Relaxed structures: RbIF

Films of RbIF were cut with (001) or (101) faces. Each has the bulk's composition, and bare surfaces. Indices refer to the conventional cell of the ordered crystal (I4/mmm). The in-plane lattice was held at the bulk's, and all atoms relaxed.

RbIF (I4/mmm), relaxed in r2SCAN+SOC (our DFT code):
{"group": "I4/mmm", "cell": {"a": 4.173, "c": 21.031}, "sites": [["F", "4e", 0, 0, 0.3092], ["I", "4e", 0, 0, 0.4344], ["Rb", "4e", 0, 0, 0.1795]]}

RbIF (I4/mmm), relaxed in LDA (SIESTA):
{"group": "I4/mmm", "cell": {"a": 4.022, "c": 20.498}, "sites": [["F", "4e", 0, 0, 0.3085], ["I", "4e", 0, 0, 0.4326], ["Rb", "4e", 0, 0, 0.1787]]}

The (001) surface of RbIF (I4/mmm), 10.3 Å film, relaxed in r2SCAN (our DFT code) (doubtful):
6
Lattice="4.1775 0 0 0 4.1775 0 0 0 20.5678" pbc="T T F"
I 2.089 2.089 5.89
Rb 0 0 8.807
F 2.089 2.089 9.062
F 0 0 11.506
Rb 2.089 2.089 11.76
I 0 0 14.678

The (001) surface of RbIF (I4/mmm), 10.3 Å film, relaxed in PBEsol (our DFT code):
6
Lattice="4.1549 0 0 0 4.1549 0 0 0 20.5678" pbc="T T F"
I 2.077 2.077 6.041
Rb 0 0 8.816
F 2.077 2.077 9.069
F 0 0 11.499
Rb 2.077 2.077 11.752
I 0 0 14.527

The (001) surface of RbIF (I4/mmm), 10.3 Å film, relaxed in r2SCAN+SOC (our DFT code):
6
Lattice="4.1726 0 0 0 4.1726 0 0 0 20.5678" pbc="T T F"
I 2.086 2.086 5.946
Rb 0 0 8.811
F 2.086 2.086 9.058
F 0 0 11.51
Rb 2.086 2.086 11.757
I 0 0 14.622

The (001) surface of RbIF (I4/mmm), 10.3 Å film, relaxed in LDA (SIESTA):
6
Lattice="4.0219 0 0 0 4.0219 0 0 0 20.5678" pbc="T T F"
I 2.011 2.011 6.115
Rb 0 0 8.85
F 2.011 2.011 9.082
F 0 0 11.486
Rb 2.011 2.011 11.718
I 0 0 14.453

The (101) surface of RbIF (I4/mmm), 8.1 Å film, relaxed in r2SCAN (our DFT code):
12
Lattice="4.1775 0 0 -2.0888 10.694 0 0 0 19.6985" pbc="T T F"
Rb 0 3.846 6.844
I 0 8.706 7.374
F 0 6.387 7.455
I 2.089 0.787 7.612
F 2.089 3.717 8.495
Rb 2.089 6.331 9.367
Rb 0 2.696 10.331
F 0 5.309 11.204
I 0 8.239 12.086
F 2.089 2.639 12.244
I 2.089 0.32 12.325
Rb 2.089 5.18 12.855

The (101) surface of RbIF (I4/mmm), 8.1 Å film, relaxed in PBEsol (our DFT code):
12
Lattice="4.1549 0 0 -2.0775 10.5216 0 0 0 19.6985" pbc="T T F"
Rb 0 3.759 6.846
F 0 6.278 7.431
I 0 8.596 7.389
I 2.077 0.83 7.696
F 2.077 3.631 8.486
Rb 2.077 6.25 9.321
Rb 0 2.63 10.378
F 0 5.25 11.213
I 0 8.051 12.003
I 2.077 0.285 12.31
F 2.077 2.602 12.267
Rb 2.077 5.122 12.853

The (101) surface of RbIF (I4/mmm), 8.1 Å film, relaxed in r2SCAN+SOC (our DFT code):
12
Lattice="4.1726 0 0 -2.0863 10.721 0 0 0 19.6985" pbc="T T F"
Rb 0 3.861 6.845
I 0 8.724 7.372
F 0 6.403 7.459
I 2.086 0.794 7.605
F 2.086 3.732 8.497
Rb 2.086 6.343 9.372
Rb 0 2.706 10.327
F 0 5.317 11.202
I 0 8.255 12.094
F 2.086 2.647 12.24
I 2.086 0.325 12.327
Rb 2.086 5.188 12.854

The (101) surface of RbIF (I4/mmm), 8.1 Å film, relaxed in LDA (SIESTA):
12
Lattice="4.0219 0 0 -2.0109 10.4417 0 0 0 19.6985" pbc="T T F"
Rb 0 3.701 6.898
F 0 6.166 7.488
I 0 8.521 7.478
I 2.011 0.846 7.851
F 2.011 3.552 8.55
Rb 2.011 6.158 9.312
Rb 0 2.656 10.387
F 0 5.262 11.149
I 0 7.968 11.847
I 2.011 0.292 12.22
F 2.011 2.647 12.211
Rb 2.011 5.112 12.801
